Relaxed structures from a DFT study of gaseous Ta(OMe)5; name: pentamethoxotantalum

They can include metastable forms and fragments. An ion may have rearranged or come apart. Learned potentials proposed many of the starting structures.

The neutral form of Ta(OMe)5 (5 C, 15 H, 5 O and 1 Ta atoms, singlet), relaxed in ωB97X-D3(BJ):
26
pbc="F F F"
Ta 0.312 0.032 -0.179
C 2.607 -0.972 1.739
O 1.887 -0.757 0.561
H 2.384 -1.968 2.161
H 2.346 -0.205 2.49
H 3.691 -0.918 1.536
C -0.143 -2.993 0.099
O -0.543 -1.685 -0.238
H -0.653 -3.32 1.021
H 0.948 -3.05 0.256
H -0.421 -3.685 -0.714
C 0.772 1.343 -2.925
O 1.164 0.682 -1.745
H 0.941 0.686 -3.795
H -0.295 1.619 -2.883
H 1.376 2.257 -3.056
C -2.758 0.456 -0.706
O -1.39 0.747 -0.727
H -3.244 0.912 0.176
H -2.915 -0.637 -0.667
H -3.248 0.854 -1.612
C -0.598 2.157 1.854
O 0.255 1.14 1.388
H -0.007 3.055 2.1
H -1.353 2.425 1.096
H -1.116 1.823 2.77

The cation of Ta(OMe)5 (5 C, 15 H, 5 O and 1 Ta atoms, charge +1, doublet), relaxed in ωB97X-D3(BJ):
26
pbc="F F F"
Ta -0.087 0.245 0.14
C 1.492 -1.253 2.571
O 0.827 -0.635 1.485
H 0.808 -1.957 3.067
H 1.809 -0.482 3.289
H 2.376 -1.792 2.2
C -0.024 -2.874 -1.046
O -0.667 -1.978 -0.228
H -0.074 -3.893 -0.624
H 0.988 -2.552 -1.335
H -0.646 -2.895 -1.975
C 1.291 0.695 -2.632
O 0.613 0.016 -1.58
H 2.216 0.152 -2.873
H 0.642 0.723 -3.52
H 1.538 1.723 -2.325
C -3.307 0.056 0.33
O -1.925 0.362 0.254
H -3.442 -1.036 0.342
H -3.82 0.486 -0.542
H -3.722 0.49 1.252
C 0.633 3.343 0.766
O 0.401 1.988 0.427
H -0.33 3.842 0.95
H 1.256 3.388 1.672
H 1.155 3.84 -0.064

The anion of Ta(OMe)5 (5 C, 15 H, 5 O and 1 Ta atoms, charge -1, doublet), relaxed in ωB97X-D3(BJ):
26
pbc="F F F"
Ta 0.124 0.161 0.081
C 1.716 -1.173 2.334
O 1.047 -1.264 1.106
H 1.125 -1.657 3.139
H 1.901 -0.124 2.627
H 2.69 -1.701 2.28
C -0.066 -2.445 -1.535
O -0.687 -1.258 -1.159
H -0.816 -3.219 -1.815
H 0.563 -2.863 -0.722
H 0.594 -2.308 -2.422
C 0.814 0.859 -2.831
O 0.944 1.057 -1.457
H 0.522 1.803 -3.334
H 1.777 0.534 -3.275
H 0.051 0.093 -3.063
C -2.91 -0.117 0.486
O -1.704 0.55 0.729
H -2.812 -0.861 -0.325
H -3.701 0.609 0.206
H -3.258 -0.644 1.399
C 0.403 2.822 1.513
O 0.912 1.537 1.359
H 0.793 3.301 2.438
H 0.685 3.482 0.664
H -0.706 2.826 1.577
